Relaxed structures from a DFT study of F on O's site next to Zr on Si's site in SiO2 (P3221)

They can include metastable forms, forms that only their symmetry keeps from distorting, and reference structures, such as a clean host or a free molecule. Many lattices were held, and may come from another functional. Learned potentials proposed many of the starting structures, and made any amorphous part.

A supercell with the defect (1 F, 95 O, 47 Si and 1 Zr atoms, charge -1), relaxed in r2SCAN:
144
Lattice="-12.2981 4.2602 0 -2.4596 -12.7805 0 7.3788 4.2602 10.8321" pbc="T T T"
Si -11.015 -1.951 0.091
Si -6.058 -1.989 0.077
O -11.946 2.593 0.521
O -4.597 -10.283 0.602
O -2.133 -6.178 0.609
O -12.021 -6 0.62
O -7.003 2.529 0.576
O -7.13 -6.004 0.678
O -9.536 -1.714 0.692
O -4.605 -1.726 0.728
O -9.581 -6.869 1.083
O -4.647 -6.784 1.131
O -4.58 1.764 1.124
O -2.166 -11.018 1.167
O -11.982 -2.521 1.25
O -7.078 -2.481 1.23
O -2.107 -2.422 1.175
O -9.465 1.887 1.152
Si -10.98 2.011 1.695
Si -3.635 -10.807 1.793
Si -1.191 -6.653 1.845
Si -11.018 -6.575 1.756
Si -6.086 -6.515 1.802
Si -6.043 1.994 1.761
Si -8.546 -2.232 1.86
Si -3.561 -2.246 1.853
O -11.488 0.569 2.154
O -1.689 -8.111 2.37
O -11.608 -7.94 2.376
O -6.603 0.613 2.375
O -1.711 0.584 2.415
O -6.607 -7.892 2.459
O -4.056 -3.66 2.453
O -9.083 -3.612 2.488
O -10.85 -5.505 2.942
O 1.298 -1.178 2.92
O -3.617 -9.73 2.999
O -5.966 -5.391 2.955
O -8.477 -1.099 3.011
O -5.977 3.084 2.952
O -1.258 -5.62 3.051
O -3.509 -1.171 3.062
Si -2.626 -8.599 3.594
Si -7.54 -8.533 3.611
Si -9.987 -4.328 3.628
Si -5.004 -4.274 3.612
Si -7.492 0.034 3.604
Si -2.619 0.042 3.644
Si -10.061 4.221 3.564
Zr -0.001 -4.272 3.861
O -3.523 -7.408 4.213
O 1.302 1.099 4.23
O -3.588 1.209 4.204
O -8.518 -7.428 4.251
O -11.011 -3.336 4.331
O -5.924 -3.12 4.257
O -8.327 1.203 4.303
O -1.292 -2.977 4.57
O -8.979 -4.922 4.749
O -6.509 -0.606 4.709
O -9.085 3.656 4.72
O -1.726 -9.198 4.795
O -4.101 -4.919 4.784
O -4.142 3.678 4.798
F 1.452 -3.36 4.859
O -1.694 -0.414 4.887
Si 1.177 -6.285 5.335
Si -8.531 -6.308 5.419
Si -3.567 -6.31 5.399
Si -6.041 -1.981 5.395
Si 1.26 2.193 5.42
Si -8.521 2.328 5.44
Si -3.631 2.28 5.418
Si -1.191 -1.773 5.617
O -9.583 -1.813 5.943
O -7.058 -6.122 6.05
O 2.73 2.415 6.041
O -2.113 -6.084 6.059
O -4.607 -1.693 6.076
O -2.174 2.501 6.074
O -7.054 2.627 6.068
O 0.281 -1.491 6.225
O -7.089 -2.47 6.522
O -4.579 -6.821 6.56
O 0.268 1.706 6.604
O -4.632 1.765 6.577
O -7.089 6.009 6.587
O 0.351 -6.874 6.663
O 2.842 -2.31 6.704
O -2.142 -2.188 6.861
Si -8.584 -2.26 7.114
Si -6.034 -6.575 7.212
Si -1.112 -6.578 7.24
Si -6.089 2.036 7.221
Si -1.191 1.97 7.244
Si 3.742 1.978 7.22
Si 1.326 -2.18 7.252
Si -3.676 -2.136 7.315
O -9.049 -3.652 7.802
O -4.169 -3.575 7.842
O 0.779 -3.614 7.779
O -6.651 0.645 7.816
O -1.683 -7.937 7.898
O -1.77 0.609 7.891
O 3.228 0.611 7.903
O -4.092 4.846 7.912
O -5.964 -5.419 8.34
O 3.774 -5.395 8.285
O -1.067 -5.408 8.365
O -5.99 3.111 8.423
O -1.09 3.08 8.417
O 3.802 3.13 8.351
O 1.388 -1.181 8.54
O -3.76 -1.047 8.512
Si 2.294 -8.5 8.961
Si -5.066 -4.255 8.998
Si -0.123 -4.245 8.966
Si -7.587 -0.014 8.962
Si -2.7 0.033 9.086
Si 2.339 -0.011 9.103
Si -0.157 4.231 9.056
Si -5.07 4.267 9.066
O 1.368 -7.347 9.606
O -1.047 -3.099 9.621
O 3.771 -3.146 9.632
O -6.031 -3.165 9.686
O -3.562 1.221 9.732
O -6.022 5.432 9.651
O -1.089 5.391 9.678
O 1.417 1.135 9.765
O -4.057 -4.849 10.108
O 0.819 -4.847 10.142
O -6.651 -0.659 10.116
O 5.675 3.675 10.144
O -1.744 -0.633 10.208
O 3.328 -0.611 10.234
O 0.779 3.631 10.231
O -4.175 3.68 10.27
Si 1.324 -6.24 10.78
Si -6.102 -2.005 10.811
Si -1.179 -2.02 10.81
Si 3.773 -2.049 10.82
Si 6.241 2.315 10.799
Si -1.097 6.564 10.792
